Relaxed point defects in Zn2Mo3O8 (P63mc)

Each is one defect in a periodic cell, named by the atoms that it adds and removes. Nearby atoms may have rearranged, and its site needn't be the most stable one. Unless it was free, the lattice is the bulk crystal's, which may come from another functional.

One Mo vacancy (Mo17O48Zn12), relaxed in r2SCAN:
77
Lattice="8.6424 4.9897 0 -8.6424 4.9897 0 2.8808 4.9897 9.9285" pbc="T T T"
Zn -5.771 3.346 0.017
Zn 0.008 3.329 0.025
O -2.893 5.015 0.548
O 2.882 4.996 0.551
O 0.013 9.997 0.589
O -1.542 2.443 0.824
O 1.544 2.44 0.845
O -0.003 5.135 0.79
O 5.766 5.106 0.817
O -4.426 7.437 0.828
O -1.337 7.444 0.824
O 1.336 7.444 0.836
O 4.421 7.44 0.819
O -5.767 5.116 0.859
Mo -2.889 3.558 1.954
Mo 2.895 3.553 1.976
Mo -7.387 5.73 2.009
Mo -4.137 5.733 1.977
Mo -1.627 5.737 1.957
Mo 1.629 5.735 1.959
Mo 4.137 5.727 1.954
Mo 7.39 5.727 1.985
Mo -0.001 8.541 1.989
O -0.002 6.661 3.021
O 5.751 6.668 2.994
O -1.449 4.177 3.107
O 1.443 4.17 3.101
O 4.33 4.18 3.132
O -5.75 6.667 3.057
O -2.871 6.66 3.136
O 2.882 6.664 3.128
O 8.636 6.685 3.15
O 4.336 9.162 3.136
O -1.445 9.163 3.152
O 1.439 9.153 3.159
Zn -0.013 3.431 4.281
Zn -2.889 8.293 4.329
Zn 2.906 8.329 4.308
Zn 5.627 6.58 4.904
Zn -0.024 6.583 4.99
Zn 2.923 11.604 5.032
O 2.917 4.988 5.525
O 0.154 10.042 5.597
O 0.181 4.822 5.678
O 7.288 7.343 5.651
O 5.721 10.02 5.701
O 1.52 7.543 5.84
O 4.212 7.528 5.789
O -4.177 7.556 5.821
O -1.507 7.576 5.813
O 2.912 9.797 5.82
O -2.849 9.863 5.822
O 1.367 12.482 5.836
Mo -0.21 11.658 6.806
Mo 1.587 4.283 6.886
Mo 2.9 6.411 6.948
Mo 1.299 9.195 6.947
Mo -2.78 6.41 7.037
Mo -4.511 9.232 6.958
Mo 4.595 9.205 7.021
Mo -1.253 9.284 6.969
O 8.775 8.145 7.991
O -2.862 8.338 8.002
O 2.863 8.305 7.998
O 1.469 10.682 7.957
O 4.285 10.836 8.034
O 1.432 5.806 8.093
O 4.31 5.789 8.131
O -0.022 8.297 8.085
O 5.592 8.281 8.08
O -1.488 10.862 8.086
O 7.15 10.957 8.088
O 2.872 13.286 8.082
Zn 2.843 11.663 9.223
Zn 0.026 6.629 9.261
Zn 5.732 6.646 9.284
Zn 8.628 8.324 9.895
